Relaxed surfaces of SrAl4O7 (C2/c)

Miller indices refer to the conventional cell with roughly a = 13.0 Å, b = 9.0 Å, c = 5.5 Å, beta = 106.5°. A slab's termination, or an adsorbate's site, needn't be the most stable one. Unless it was free, the lattice is the bulk crystal's, which may come from another functional.

A (31-1) slab (24 Al, 42 O and 6 Sr atoms), relaxed in r2SCAN+rVV10:
72
Lattice="8.5601 0 0 -2.3272 10.3124 0 0 0 25.7867" pbc="T T F"
O 5.154 4.104 7.798
O 2.176 3.76 8.266
O 7.638 1.723 8.436
Sr 1.603 1.467 8.782
Al 3.796 3.665 8.785
O 0.13 7.994 8.797
Al 5.853 5.16 8.926
O 5.835 6.945 9.128
Al 7.074 0.323 9.272
Al 1.686 8.707 9.345
O 3.082 10.014 9.327
Sr 1.039 5.451 9.393
O 6.164 9.664 9.396
O 2.711 7.337 9.534
Al -1.479 8.19 9.541
O 7.293 4.554 9.625
O 3.848 2.165 9.715
Al 7.543 2.85 9.756
O 4.308 5.071 10.017
Al 4.271 6.875 10.089
Al 4.597 0.855 10.541
O 0.571 2.766 10.492
O 0.883 9.83 10.466
O 6.468 1.703 10.753
O -1.144 8.012 11.327
O 4.666 7.368 11.706
O 1.402 5.143 11.931
Al 0.22 9.034 11.923
Al 1.012 3.41 12.032
O 4.598 0.59 12.312
Sr 4.121 4.657 12.491
Al 6.245 7.316 12.515
Al 6.693 1.911 12.56
O 2.481 2.799 12.709
O -0.584 3.224 12.848
O 1.261 7.936 12.756
O 1.996 0.057 12.938
O 6.383 5.658 13.031
O 7.49 0.481 13.077
Al 3.278 1.37 13.227
Al 1.399 6.278 13.272
Sr 3.523 8.936 13.296
O 5.373 2.691 13.475
Al -1.928 10.183 13.755
Al 7.424 4.559 13.863
O 6.242 8.45 13.856
O 2.978 6.225 14.08
O 0.228 5.581 14.46
O 3.503 1.577 15.034
Al 5.375 2.425 15.246
O 0.84 0.515 15.295
O 6.761 3.763 15.321
Al 3.373 6.718 15.698
O 3.336 8.522 15.77
Al 2.429 0.431 16.03
O 6.123 1.116 16.072
Al 0.563 5.403 16.246
O 0.351 9.039 16.162
O 4.933 6.256 16.253
O 1.48 3.929 16.391
Al 5.958 4.887 16.442
Sr 6.606 8.142 16.394
Al 2.898 2.958 16.515
O 4.562 3.579 16.46
O 1.809 6.648 16.659
Al 1.791 8.433 16.861
Sr -0.191 1.814 17.005
O -1.046 5.6 16.99
Al 3.848 9.928 17.002
O 2.333 1.558 17.351
O 5.468 9.833 17.521
O 2.49 9.49 17.989

A (31-1) slab (40 Al, 70 O and 10 Sr atoms), relaxed in r2SCAN+rVV10 with the first 48 atoms held:
120
Lattice="8.5601 0 0 -2.3272 10.3124 0 0 0 34.1248" pbc="T T F"
O 7.476 0.567 13.653
Al 3.145 1.142 13.671
O 6.4 5.597 13.718
Sr 3.526 8.964 13.744
O -0.43 3.314 13.823
Al 1.429 6.395 13.969
Al -1.964 10.139 14.244
O 5.466 2.694 14.323
O 6.216 8.425 14.335
Al 7.467 4.707 14.735
O 2.998 6.403 14.763
O 0.243 5.835 15.192
O 3.579 0.961 15.401
O 0.825 0.393 15.83
Al 4.916 2.089 15.858
O 6.916 4.102 16.27
Al 3.459 6.97 16.35
O 3.839 8.684 16.258
Al 2.393 0.402 16.624
O 4.252 3.482 16.77
Sr 6.529 8.144 16.849
O 5.982 1.2 16.875
Al 0.677 5.655 16.922
O 4.906 6.23 16.94
O 1.327 4.083 17.184
Al 5.556 4.658 17.203
O 0.251 9.113 17.25
Sr -0.296 2.168 17.276
O 1.981 6.83 17.355
Al 3.84 9.91 17.501
Al 2.774 3.343 17.775
O 2.394 1.628 17.867
O -0.683 6.21 17.854
Al 1.317 8.223 18.267
O 5.408 9.919 18.295
O 2.654 9.351 18.724
O 5.99 4.477 18.933
O 3.235 3.909 19.361
Al -1.234 5.605 19.39
O 0.016 1.887 19.789
O 0.767 7.618 19.802
Al 8.197 0.173 19.881
Al 4.804 3.918 20.156
O 6.663 6.998 20.302
Sr 2.707 1.348 20.381
O -0.167 4.716 20.407
Al 3.088 9.171 20.454
O -1.243 9.746 20.472
O 5.298 4.326 8.501
O 3.382 9.483 8.476
O -0.769 6.704 8.975
Al 6.505 5.44 9.102
Al 4.75 10.159 9.34
O 7.688 1.496 9.356
O 6.346 9.401 9.539
Al 4.469 3.642 9.804
Sr 1.677 0.931 9.894
O 5.499 6.708 9.88
Al 2.483 8.957 9.877
Al -1.689 7.829 9.974
O 4.09 1.999 10.166
O 7.398 4.39 10.157
O 2.634 7.275 10.265
Sr 0.961 5.579 10.36
Al 7.655 2.746 10.532
O 0.859 9.373 10.598
Al 4.074 6.531 10.835
O 3.731 4.775 10.881
O 3.683 9.971 10.864
Al 5.134 1.115 11.293
O 0.715 2.788 11.252
O 6.373 2.343 11.721
O -1.182 7.8 11.751
Al 0.227 8.881 12.199
O 4.588 7.099 12.407
O 4.453 0.551 12.768
Al 1.077 3.433 12.843
O 1.415 5.15 12.753
Al 6.221 7.204 13.058
O -0.494 10.276 13.15
O 1.218 7.97 13.282
Al 6.837 2.142 13.427
Sr 4.124 4.634 13.43
O 2.506 2.723 13.492
O 3.727 7.589 20.633
Sr 2.109 5.679 20.695
Al -0.604 8.171 20.698
O 5.015 2.343 20.843
O 6.727 0.036 20.975
Al 0.012 3.109 21.067
Al 5.156 6.88 21.282
O 4.818 5.163 21.371
O 1.78 9.762 21.357
O 1.645 3.214 21.718
Al 6.006 1.432 21.925
O 7.415 2.512 22.374
O -0.14 7.97 22.404
Al 1.099 9.198 22.832
O 5.518 7.524 22.873
O 2.502 5.538 23.244
O 2.549 0.341 23.26
Al 2.158 3.781 23.289
O 5.374 0.939 23.527
Al -1.422 7.567 23.593
Sr 5.272 4.733 23.765
O 3.599 3.037 23.86
O -1.166 5.922 23.968
O 2.143 8.314 23.959
Al 3.75 1.356 24.248
Al 7.922 2.483 24.151
O 0.734 3.604 24.244
Sr 4.556 9.382 24.231
Al 1.764 6.671 24.32
O -0.113 0.912 24.585
Al 1.483 0.153 24.785
O -1.455 8.816 24.769
Al -0.272 4.872 25.023
O 7.002 3.608 25.15
O 2.851 0.83 25.649
O 0.935 5.986 25.624
